Relaxed structures: C2/c Y2MoO6(010) on R3m MoS2(0001)

1 cell of Y2MoO6(010) on 10 of MoS2(0001), with [001] along [10-10]; the film is strained by +3.7% and +2.1% in the plane and −1.8% along its normal. The learned potential PET-MAD placed the film on the substrate, for up to three pairs of terminations. DFT then relaxed up to 6 Å on each side of the interface, with the rest of the substrate held and the rest of the film rigid, and the same atoms of each slab alone.

The interface (56 Mo, 96 O, 80 S and 32 Y atoms), relaxed in r2SCAN+rVV10:
264
Lattice="0 5.5037 0 -15.8878 0 0 0 0 60.48" pbc="T T F"
S -14.301 0.926 7.675
S -11.123 0.926 7.675
S -7.946 0.926 7.675
S -4.768 0.926 7.675
S -1.591 0.926 7.675
S -12.712 3.678 7.675
S -9.535 3.678 7.675
S -6.357 3.678 7.675
S -3.18 3.678 7.675
S -0.002 3.678 7.675
Mo -12.713 0.008 9.229
Mo -9.535 0.008 9.229
Mo -6.358 0.008 9.229
Mo -3.18 0.008 9.229
Mo -0.003 0.008 9.229
Mo -14.302 2.76 9.229
Mo -11.124 2.76 9.229
Mo -7.946 2.76 9.229
Mo -4.769 2.76 9.229
Mo -1.591 2.76 9.229
S -14.301 0.927 10.783
S -11.123 0.927 10.783
S -7.946 0.927 10.783
S -4.768 0.927 10.783
S -1.591 0.927 10.783
S -12.712 3.679 10.783
S -9.535 3.679 10.783
S -6.357 3.679 10.783
S -3.179 3.679 10.783
S -0.002 3.679 10.783
S -12.71 0 13.818
S -9.533 0 13.818
S -6.355 0 13.818
S -3.178 0 13.818
S 0 0 13.818
S -14.299 2.752 13.818
S -11.121 2.752 13.818
S -7.944 2.752 13.818
S -4.766 2.752 13.818
S -1.589 2.752 13.818
Mo -12.71 1.835 15.372
Mo -9.533 1.835 15.372
Mo -6.355 1.835 15.372
Mo -3.178 1.835 15.372
Mo 0 1.835 15.372
Mo -14.299 4.586 15.372
Mo -11.121 4.586 15.372
Mo -7.944 4.586 15.372
Mo -4.766 4.586 15.372
Mo -1.589 4.586 15.372
S -12.71 0 16.928
S -9.533 0 16.928
S -6.355 0 16.928
S -3.178 0 16.928
S 0 0 16.928
S -14.299 2.752 16.928
S -11.121 2.752 16.928
S -7.944 2.752 16.928
S -4.766 2.752 16.928
S -1.589 2.752 16.928
S -12.71 1.835 20.021
S -9.533 1.835 20.021
S -6.355 1.835 20.021
S -3.178 1.835 20.021
S 0 1.835 20.021
S -14.299 4.586 20.021
S -11.121 4.586 20.021
S -7.944 4.586 20.021
S -4.766 4.586 20.021
S -1.589 4.586 20.021
Mo -14.299 0.917 21.575
Mo -11.121 0.917 21.575
Mo -7.944 0.917 21.575
Mo -4.766 0.917 21.575
Mo -1.589 0.917 21.575
Mo -12.71 3.669 21.575
Mo -9.533 3.669 21.575
Mo -6.355 3.669 21.575
Mo -3.178 3.669 21.575
Mo 0 3.669 21.575
S -12.71 1.835 23.13
S -9.533 1.835 23.13
S -6.355 1.835 23.13
S -3.178 1.835 23.13
S 0 1.835 23.13
S -14.299 4.586 23.13
S -11.121 4.586 23.13
S -7.944 4.586 23.13
S -4.766 4.586 23.13
S -1.589 4.586 23.13
S -3.187 3.651 26.142
S -14.295 0.896 26.181
S -11.132 0.898 26.181
S -7.958 0.904 26.185
S -4.781 0.889 26.156
S -1.588 0.9 26.155
S -6.376 3.65 26.164
S -15.882 3.66 26.159
S -12.71 3.651 26.179
S -9.542 3.657 26.182
Mo -14.304 2.733 27.722
Mo -11.127 2.731 27.734
Mo -7.954 2.739 27.736
Mo -4.773 2.728 27.699
Mo -1.597 2.741 27.697
Mo -12.713 5.479 27.742
Mo -9.545 5.493 27.734
Mo -6.362 5.48 27.723
Mo -3.183 5.483 27.7
Mo -0.008 5.491 27.721
S -3.189 3.646 29.243
S -14.307 0.9 29.297
S -11.135 0.899 29.292
S -7.945 0.899 29.299
S -4.761 0.889 29.264
S -1.607 0.918 29.262
S -12.721 3.633 29.286
S -6.345 3.641 29.257
S -9.542 3.668 29.289
S -0.015 3.657 29.251
O -9.833 2.203 31.835
O -4.754 2.699 31.771
O -1.713 4.549 31.755
O -12.52 5.021 31.858
O -15.499 2.663 32.06
O -6.879 4.557 32.069
Y -11.18 3.606 32.736
Y -13.818 0.773 32.782
Y -8.552 0.943 32.781
Mo -5.758 3.515 32.93
Mo -0.728 3.712 32.916
Y -3.248 0.865 33.039
O -6.927 2.279 33.66
O -15.445 4.935 33.662
O -1.71 2.406 33.774
O -4.787 4.83 33.789
O -12.376 2.097 33.889
O -9.998 5.124 33.892
O -4.399 2.13 34.338
O -2.094 5.102 34.331
O -9.52 2.475 34.519
O -12.861 4.75 34.527
O -14.807 2.116 34.676
O -7.571 5.103 34.681
Y -11.191 0.858 35.331
Mo -13.695 3.372 35.366
Mo -8.689 3.851 35.367
Y -0.615 0.644 35.594
Y -5.877 1.074 35.597
Y -3.246 3.616 35.645
O -7.457 3.003 36.338
O -14.927 4.216 36.34
O -12.467 2.735 36.499
O -9.918 4.488 36.499
O -1.79 2.165 36.629
O -4.703 5.059 36.635
O -12.499 0.049 37.136
O -9.884 1.676 37.133
O -4.695 2.309 37.066
O -1.798 4.915 37.063
O -7.454 0.244 37.373
O -14.932 1.469 37.373
Y -3.245 0.862 38.017
Y -0.602 3.415 38.094
Y -5.892 3.806 38.096
Mo -13.665 0.657 38.349
Mo -8.721 1.061 38.345
Y -11.194 3.613 38.317
O -7.58 2.294 39.074
O -14.804 4.923 39.073
O -12.882 2.023 39.24
O -9.506 5.201 39.24
O -2.116 2.335 39.401
O -4.383 4.895 39.402
O -10.057 2.333 39.68
O -12.328 4.891 39.682
O -4.943 2.03 39.841
O -1.558 5.202 39.839
O -15.523 2.293 40.006
O -6.864 4.926 40.008
Mo -5.721 0.659 40.73
Mo -0.775 1.061 40.736
Y -3.25 3.613 40.765
Y -8.546 3.415 40.985
Y -13.838 3.809 40.987
Y -11.191 0.862 41.062
O -15.396 0.241 41.706
O -6.989 1.47 41.708
O -4.559 0.051 41.945
O -1.937 1.674 41.949
O -12.639 2.306 42.036
O -9.745 4.917 42.036
O -9.746 2.165 42.438
O -12.637 5.058 42.438
O -4.555 2.8 42.529
O -1.94 4.428 42.525
O -15.398 2.995 42.766
O -6.988 4.221 42.765
Y -11.189 3.614 43.41
Y -8.545 0.663 43.486
Y -13.836 1.054 43.489
Y -3.25 0.861 43.709
Mo -5.721 3.409 43.741
Mo -0.777 3.813 43.738
O -6.86 2.171 44.466
O -15.524 5.046 44.466
O -1.562 2.45 44.632
O -4.938 4.775 44.633
O -12.327 2.143 44.795
O -10.06 5.087 44.794
O -4.384 2.139 45.074
O -2.113 5.085 45.073
O -9.502 2.45 45.232
O -12.887 4.782 45.234
O -14.807 2.174 45.401
O -7.579 5.045 45.399
Mo -13.665 3.411 46.123
Mo -8.719 3.813 46.128
Y -11.194 0.861 46.158
Y -0.602 0.663 46.378
Y -5.894 1.057 46.38
Y -3.247 3.614 46.454
O -7.452 2.993 47.098
O -14.932 4.222 47.101
O -12.503 2.802 47.338
O -9.881 4.426 47.342
O -1.801 2.166 47.429
O -4.695 5.058 47.428
O -1.777 4.903 47.844
O -4.708 2.276 47.88
O -12.484 0.031 47.99
O -9.894 1.773 47.98
O -14.926 1.488 48.145
O -7.423 0.281 48.159
Y -3.229 0.801 48.861
Y -0.598 3.373 48.877
Y -5.86 3.821 48.881
Mo -13.698 0.669 49.146
Mo -8.641 1.172 49.103
Y -11.241 3.67 49.123
O -14.791 4.869 49.777
O -7.571 2.377 49.879
O -12.826 2.064 49.957
O -9.48 5.331 49.982
O -1.92 2.148 50.141
O -4.246 4.611 50.109
O -10.058 2.547 50.612
O -12.378 4.937 50.599
O -15.324 2.05 50.844
O -1.565 4.988 50.767
O -4.549 1.719 50.859
O -6.77 4.897 50.912
Y -3.099 3.393 51.48
Mo -0.632 0.848 51.593
Y -13.83 3.578 51.669
Y -8.703 3.961 51.654
Mo -5.441 0.381 51.751
Y -11.257 1.025 51.758
O -15.383 5.328 52.483
O -1.626 1.707 52.741
O -12.556 2.389 52.716
O -9.832 5.243 52.706
O -6.393 1.317 52.822
O -4.401 4.878 52.773

The strained slab of C2/c Y2MoO6(010) alone (16 Mo, 96 O and 32 Y atoms), relaxed in r2SCAN+rVV10:
144
Lattice="0 5.5037 0 -15.8878 0 0 0 0 34.56" pbc="T T F"
O -1.667 4.445 6.739
O -4.809 2.709 6.757
O -12.591 4.966 6.849
O -9.82 2.266 6.854
O -15.44 2.563 7.016
O -6.925 4.604 7.008
Y -11.209 3.616 7.747
Y -13.81 0.728 7.841
Y -8.608 0.997 7.844
Mo -5.822 3.562 7.882
Mo -0.665 3.611 7.879
Y -3.267 0.858 8.103
O -6.94 2.333 8.68
O -15.454 4.857 8.676
O -1.662 2.355 8.779
O -4.84 4.83 8.78
O -12.38 2.089 8.924
O -10.037 5.143 8.924
O -4.378 2.108 9.384
O -2.14 5.098 9.371
O -9.534 2.482 9.558
O -12.872 4.748 9.56
O -14.824 2.103 9.705
O -7.591 5.119 9.702
Y -11.212 0.862 10.377
Mo -13.717 3.366 10.392
Mo -8.702 3.865 10.396
Y -0.654 0.635 10.613
Y -5.883 1.089 10.625
Y -3.265 3.617 10.683
O -7.47 3.014 11.367
O -14.948 4.214 11.364
O -12.493 2.742 11.534
O -9.931 4.49 11.534
O -1.808 2.165 11.657
O -4.726 5.061 11.658
O -4.716 2.312 12.104
O -1.82 4.916 12.1
O -12.519 0.052 12.169
O -9.903 1.679 12.165
O -7.474 0.247 12.406
O -14.952 1.472 12.405
Y -3.265 0.865 13.05
Y -0.621 3.418 13.126
Y -5.912 3.809 13.129
Y -11.214 3.616 13.349
Mo -13.685 0.66 13.381
Mo -8.741 1.064 13.378
O -7.6 2.297 14.106
O -14.824 4.926 14.106
O -12.902 2.026 14.273
O -9.526 5.204 14.272
O -2.136 2.338 14.434
O -4.403 4.898 14.435
O -10.077 2.336 14.713
O -12.348 4.894 14.714
O -4.963 2.034 14.874
O -1.578 5.205 14.872
O -15.543 2.296 15.039
O -6.883 4.929 15.041
Mo -5.741 0.662 15.763
Mo -0.795 1.064 15.768
Y -3.27 3.616 15.798
Y -8.565 3.418 16.018
Y -13.858 3.812 16.02
Y -11.211 0.865 16.095
O -15.416 0.244 16.739
O -7.008 1.473 16.741
O -4.579 0.054 16.978
O -1.957 1.677 16.982
O -12.658 2.309 17.069
O -9.765 4.92 17.069
O -9.766 2.168 17.47
O -12.657 5.061 17.471
O -4.575 2.804 17.561
O -1.959 4.431 17.558
O -15.418 2.999 17.799
O -7.008 4.224 17.798
Y -11.209 3.617 18.442
Y -8.565 0.667 18.519
Y -13.855 1.057 18.521
Y -3.27 0.864 18.742
Mo -5.741 3.412 18.774
Mo -0.797 3.816 18.77
O -6.88 2.174 19.499
O -15.544 5.049 19.499
O -1.582 2.453 19.665
O -4.958 4.778 19.666
O -12.347 2.146 19.828
O -10.08 5.09 19.826
O -4.404 2.142 20.107
O -2.133 5.088 20.105
O -9.522 2.453 20.265
O -12.907 4.785 20.266
O -14.827 2.177 20.433
O -7.599 5.048 20.431
Y -11.214 0.864 21.19
Mo -13.685 3.414 21.155
Mo -8.739 3.816 21.161
Y -0.622 0.667 21.41
Y -5.914 1.06 21.413
Y -3.267 3.617 21.487
O -7.472 2.996 22.131
O -14.952 4.225 22.133
O -12.523 2.806 22.37
O -9.901 4.429 22.374
O -1.821 2.169 22.462
O -4.714 5.061 22.461
O -4.727 2.279 22.913
O -1.797 4.906 22.876
O -12.504 0.035 23.022
O -9.914 1.776 23.013
O -7.442 0.284 23.192
O -14.946 1.491 23.177
Y -3.249 0.805 23.894
Y -0.617 3.376 23.91
Y -5.88 3.824 23.914
Mo -8.661 1.175 24.136
Mo -13.718 0.672 24.179
Y -11.261 3.673 24.156
O -14.81 4.872 24.81
O -7.59 2.38 24.912
O -12.846 2.068 24.99
O -9.5 5.334 25.015
O -4.266 4.614 25.141
O -1.94 2.151 25.173
O -10.078 2.55 25.644
O -12.398 4.94 25.632
O -1.585 4.991 25.799
O -4.569 1.722 25.892
O -15.344 2.053 25.877
O -6.79 4.9 25.944
Y -3.119 3.396 26.512
Mo -0.652 0.851 26.625
Y -13.85 3.581 26.702
Y -8.722 3.964 26.686
Mo -5.461 0.384 26.784
Y -11.276 1.028 26.791
O -15.403 5.331 27.516
O -12.576 2.392 27.748
O -9.852 5.246 27.739
O -1.646 1.71 27.773
O -4.42 4.881 27.805
O -6.413 1.321 27.854

The interface (56 Mo, 96 O, 80 S and 32 Y atoms), relaxed in r2SCAN+rVV10:
264
Lattice="0 5.5037 0 -15.8878 0 0 0 0 60.48" pbc="T T F"
S -14.301 0.926 7.637
S -11.123 0.926 7.637
S -7.946 0.926 7.637
S -4.768 0.926 7.637
S -1.591 0.926 7.637
S -12.712 3.678 7.637
S -9.535 3.678 7.637
S -6.357 3.678 7.637
S -3.18 3.678 7.637
S -0.002 3.678 7.637
Mo -12.713 0.008 9.191
Mo -9.535 0.008 9.191
Mo -6.358 0.008 9.191
Mo -3.18 0.008 9.191
Mo -0.003 0.008 9.191
Mo -14.302 2.76 9.191
Mo -11.124 2.76 9.191
Mo -7.946 2.76 9.191
Mo -4.769 2.76 9.191
Mo -1.591 2.76 9.191
S -14.301 0.927 10.745
S -11.123 0.927 10.745
S -7.946 0.927 10.745
S -4.768 0.927 10.745
S -1.591 0.927 10.745
S -12.712 3.679 10.745
S -9.535 3.679 10.745
S -6.357 3.679 10.745
S -3.179 3.679 10.745
S -0.002 3.679 10.745
S -12.71 0 13.78
S -9.533 0 13.78
S -6.355 0 13.78
S -3.178 0 13.78
S 0 0 13.78
S -14.299 2.752 13.78
S -11.121 2.752 13.78
S -7.944 2.752 13.78
S -4.766 2.752 13.78
S -1.589 2.752 13.78
Mo -12.71 1.835 15.334
Mo -9.533 1.835 15.334
Mo -6.355 1.835 15.334
Mo -3.178 1.835 15.334
Mo 0 1.835 15.334
Mo -14.299 4.586 15.334
Mo -11.121 4.586 15.334
Mo -7.944 4.586 15.334
Mo -4.766 4.586 15.334
Mo -1.589 4.586 15.334
S -12.71 0 16.889
S -9.533 0 16.889
S -6.355 0 16.889
S -3.178 0 16.889
S 0 0 16.889
S -14.299 2.752 16.889
S -11.121 2.752 16.889
S -7.944 2.752 16.889
S -4.766 2.752 16.889
S -1.589 2.752 16.889
S -12.71 1.835 19.983
S -9.533 1.835 19.983
S -6.355 1.835 19.983
S -3.178 1.835 19.983
S 0 1.835 19.983
S -14.299 4.586 19.983
S -11.121 4.586 19.983
S -7.944 4.586 19.983
S -4.766 4.586 19.983
S -1.589 4.586 19.983
Mo -14.299 0.917 21.537
Mo -11.121 0.917 21.537
Mo -7.944 0.917 21.537
Mo -4.766 0.917 21.537
Mo -1.589 0.917 21.537
Mo -12.71 3.669 21.537
Mo -9.533 3.669 21.537
Mo -6.355 3.669 21.537
Mo -3.178 3.669 21.537
Mo 0 3.669 21.537
S -12.71 1.835 23.092
S -9.533 1.835 23.092
S -6.355 1.835 23.092
S -3.178 1.835 23.092
S 0 1.835 23.092
S -14.299 4.586 23.092
S -11.121 4.586 23.092
S -7.944 4.586 23.092
S -4.766 4.586 23.092
S -1.589 4.586 23.092
S -14.294 0.895 26.101
S -11.096 0.9 26.112
S -1.593 0.9 26.124
S -12.704 3.663 26.09
S -9.508 3.675 26.135
S -3.185 3.663 26.13
S -0.003 3.652 26.101
S -7.936 0.909 26.167
S -4.777 0.904 26.151
S -6.357 3.663 26.151
Mo -14.289 2.734 27.642
Mo -11.121 2.748 27.642
Mo -7.942 2.748 27.71
Mo -4.764 2.745 27.694
Mo -1.584 2.738 27.667
Mo -15.878 5.482 27.663
Mo -12.702 5.492 27.654
Mo -9.533 5.497 27.709
Mo -6.353 5.488 27.717
Mo -3.174 5.495 27.689
S -14.285 0.902 29.215
S -11.14 0.939 29.208
S -1.564 0.902 29.231
S -15.863 3.635 29.191
S -9.567 3.648 29.242
S -12.71 3.658 29.205
S -3.159 3.669 29.227
S -7.943 0.915 29.283
S -4.76 0.911 29.26
S -6.349 3.643 29.253
O -7.979 4.177 31.708
O -3.066 2.182 31.765
O -0.353 4.603 31.841
O -11.182 5.297 31.846
O -14.115 2.727 32.047
O -5.029 4.257 31.954
Y -6.83 0.107 32.532
Y -9.813 3.998 32.744
Y -12.523 0.975 32.821
Mo -4.074 3.091 32.883
Y -1.768 0.663 33.027
Mo -15.233 3.73 32.977
O -5.409 1.997 33.491
O -3.129 4.46 33.736
O -13.989 4.933 33.671
O -11.014 2.302 33.84
O -0.278 2.334 33.751
O -8.561 5.358 34.052
O -2.97 1.933 34.378
O -0.56 4.976 34.398
O -8.226 2.679 34.455
O -11.442 4.917 34.531
O -6.089 4.97 34.582
O -13.435 2.209 34.693
Y -9.842 1.031 35.33
Mo -12.311 3.508 35.318
Mo -7.365 3.91 35.385
Y -15.103 0.681 35.637
Y -4.584 1.096 35.63
Y -1.898 3.61 35.652
O -6.124 2.994 36.31
O -13.553 4.305 36.325
O -11.126 2.842 36.475
O -0.426 2.192 36.642
O -8.544 4.54 36.576
O -3.367 5.085 36.618
O -11.15 0.1 37.138
O -8.534 1.727 37.135
O -3.359 2.347 37.068
O -0.462 4.955 37.09
O -6.104 0.295 37.376
O -13.583 1.521 37.375
Y -1.896 0.914 38.019
Y -15.14 3.467 38.096
Y -4.542 3.857 38.098
Mo -7.372 1.113 38.347
Y -9.845 3.665 38.319
Mo -12.316 0.709 38.351
O -6.231 2.346 39.076
O -13.455 4.975 39.076
O -11.533 2.075 39.242
O -8.157 5.253 39.242
O -0.767 2.387 39.403
O -3.034 4.947 39.404
O -8.708 2.385 39.682
O -10.979 4.942 39.684
O -3.594 2.082 39.843
O -0.209 5.253 39.841
O -14.174 2.345 40.008
O -5.514 4.978 40.01
Mo -4.372 0.711 40.732
Mo -15.314 1.112 40.738
Y -1.901 3.664 40.767
Y -7.196 3.467 40.987
Y -12.489 3.861 40.989
Y -9.842 0.914 41.064
O -14.046 0.293 41.708
O -5.639 1.522 41.71
O -3.21 0.102 41.947
O -0.587 1.726 41.951
O -11.289 2.357 42.038
O -8.396 4.969 42.038
O -8.397 2.217 42.44
O -11.288 5.11 42.44
O -3.206 2.852 42.531
O -0.59 4.479 42.527
O -14.048 3.047 42.768
O -5.639 4.273 42.767
Y -9.839 3.666 43.412
Y -7.196 0.715 43.489
Y -12.486 1.105 43.491
Y -1.901 0.913 43.712
Mo -4.372 3.461 43.743
Mo -15.316 3.864 43.74
O -5.511 2.223 44.468
O -14.174 5.098 44.468
O -0.213 2.501 44.634
O -3.589 4.827 44.635
O -10.978 2.195 44.797
O -8.71 5.139 44.796
O -3.035 2.191 45.077
O -0.764 5.137 45.075
O -8.153 2.502 45.234
O -11.537 4.834 45.236
O -13.458 2.226 45.403
O -6.23 5.097 45.401
Mo -12.316 3.463 46.125
Mo -7.37 3.864 46.13
Y -9.844 0.912 46.16
Y -15.14 0.715 46.38
Y -4.545 1.109 46.382
Y -1.898 3.666 46.457
O -6.103 3.045 47.101
O -13.583 4.273 47.103
O -11.154 2.854 47.34
O -8.531 4.477 47.344
O -0.452 2.217 47.431
O -3.345 5.109 47.431
O -8.523 1.766 47.88
O -3.362 2.338 47.877
O -0.426 4.955 47.853
O -11.132 0.121 48.015
O -6.102 0.227 48.156
O -13.556 1.575 48.169
Y -1.887 0.864 48.85
Y -15.096 3.434 48.85
Y -4.58 3.857 48.851
Mo -7.354 1.141 49.074
Y -9.854 3.813 49.146
Mo -12.31 0.788 49.185
O -13.441 4.982 49.778
O -6.073 2.198 49.877
O -11.449 2.223 49.97
O -8.195 5.415 50.017
O -0.542 2.221 50.127
O -2.967 4.677 50.139
O -8.563 2.595 50.401
O -11.021 5.125 50.639
O -3.121 1.685 50.815
O -13.965 2.145 50.85
O -0.251 5.082 50.791
O -5.401 4.726 51.032
Y -1.749 3.409 51.462
Mo -15.194 0.958 51.58
Y -12.523 3.77 51.633
Mo -4.075 0.324 51.662
Y -9.852 1.357 51.787
Y -6.834 2.846 51.891
O -14.058 5.451 52.488
O -5.072 1.477 52.569
O -0.297 1.836 52.727
O -11.164 2.702 52.699
O -3.084 4.915 52.794
O -8.07 1.601 52.878

The strained slab of C2/c Y2MoO6(010) alone (16 Mo, 96 O and 32 Y atoms), relaxed in r2SCAN+rVV10:
144
Lattice="0 5.5037 0 -15.8878 0 0 0 0 34.56" pbc="T T F"
O -8.056 4.304 6.689
O -3.075 2.165 6.755
O -0.327 4.583 6.822
O -11.155 5.454 6.856
O -5.071 4.221 6.97
O -14.081 2.713 7.063
Y -6.835 0.087 7.624
Y -9.851 4.096 7.751
Y -12.531 1.014 7.886
Mo -4.078 3.074 7.879
Mo -15.217 3.719 7.97
Y -1.766 0.658 8.067
O -5.402 1.971 8.509
O -0.27 2.329 8.749
O -3.13 4.44 8.727
O -13.992 4.926 8.683
O -11.034 2.375 8.901
O -8.565 5.357 9.129
O -2.971 1.924 9.398
O -0.559 4.969 9.414
O -8.211 2.678 9.497
O -11.461 4.969 9.565
O -6.083 4.953 9.65
O -13.448 2.229 9.751
Mo -12.31 3.532 10.349
Y -9.858 1.062 10.372
Mo -7.369 3.9 10.448
Y -15.106 0.677 10.674
Y -4.588 1.105 10.67
Y -1.902 3.61 10.679
O -6.121 2.98 11.364
O -13.562 4.327 11.356
O -11.138 2.866 11.521
O -8.541 4.529 11.642
O -3.372 5.086 11.647
O -0.431 2.194 11.672
O -3.359 2.352 12.103
O -0.471 4.956 12.122
O -11.155 0.104 12.179
O -8.539 1.732 12.175
O -6.109 0.299 12.416
O -13.588 1.525 12.415
Y -1.901 0.918 13.06
Y -15.145 3.471 13.137
Y -4.547 3.861 13.139
Mo -12.321 0.713 13.391
Mo -7.377 1.117 13.388
Y -9.85 3.669 13.359
O -6.236 2.35 14.116
O -13.46 4.979 14.116
O -11.538 2.079 14.283
O -8.162 5.257 14.282
O -0.772 2.391 14.444
O -3.039 4.951 14.445
O -8.713 2.389 14.723
O -10.984 4.947 14.725
O -3.599 2.086 14.884
O -0.214 5.258 14.882
O -14.179 2.349 15.049
O -5.519 4.982 15.051
Mo -4.377 0.715 15.773
Mo -15.319 1.117 15.778
Y -1.906 3.668 15.808
Y -7.201 3.471 16.028
Y -12.494 3.865 16.03
Y -9.847 0.918 16.105
O -14.051 0.297 16.749
O -5.644 1.526 16.751
O -3.215 0.106 16.988
O -0.593 1.73 16.992
O -11.294 2.362 17.078
O -8.401 4.973 17.079
O -8.402 2.221 17.48
O -11.293 5.114 17.481
O -3.211 2.856 17.572
O -0.595 4.484 17.568
O -14.053 3.051 17.809
O -5.644 4.277 17.808
Y -7.201 0.719 18.529
Y -12.491 1.11 18.532
Y -9.845 3.67 18.453
Y -1.906 0.917 18.752
Mo -4.377 3.465 18.784
Mo -15.321 3.869 18.78
O -5.516 2.227 19.509
O -14.18 5.102 19.509
O -0.218 2.505 19.675
O -3.594 4.831 19.676
O -10.983 2.199 19.838
O -8.716 5.143 19.836
O -3.04 2.195 20.117
O -0.769 5.141 20.115
O -8.158 2.506 20.275
O -11.543 4.838 20.276
O -13.463 2.23 20.443
O -6.235 5.101 20.442
Y -9.85 0.917 21.2
Mo -12.321 3.467 21.166
Mo -7.375 3.868 21.171
Y -15.145 0.719 21.421
Y -4.55 1.113 21.423
Y -1.903 3.67 21.497
O -6.108 3.049 22.141
O -13.588 4.278 22.143
O -11.159 2.858 22.38
O -8.536 4.482 22.384
O -0.457 2.221 22.472
O -3.35 5.114 22.471
O -8.528 1.77 22.92
O -3.367 2.342 22.917
O -0.431 4.959 22.894
O -11.137 0.125 23.056
O -6.107 0.232 23.197
O -13.562 1.579 23.21
Y -1.892 0.868 23.89
Y -15.102 3.438 23.89
Y -4.585 3.861 23.892
Mo -7.359 1.145 24.114
Mo -12.315 0.793 24.226
Y -9.859 3.817 24.187
O -13.447 4.987 24.819
O -6.078 2.203 24.918
O -11.454 2.227 25.011
O -8.2 5.419 25.057
O -0.547 2.225 25.167
O -2.972 4.681 25.18
O -8.569 2.6 25.442
O -11.026 5.129 25.68
O -0.256 5.087 25.832
O -3.126 1.689 25.855
O -13.97 2.149 25.89
O -5.406 4.731 26.073
Y -1.754 3.414 26.502
Mo -15.199 0.962 26.62
Mo -4.08 0.329 26.702
Y -12.528 3.774 26.674
Y -9.857 1.361 26.827
Y -6.839 2.85 26.932
O -14.063 5.455 27.529
O -5.077 1.481 27.609
O -11.169 2.706 27.739
O -0.302 1.84 27.767
O -3.089 4.919 27.834
O -8.075 1.605 27.918
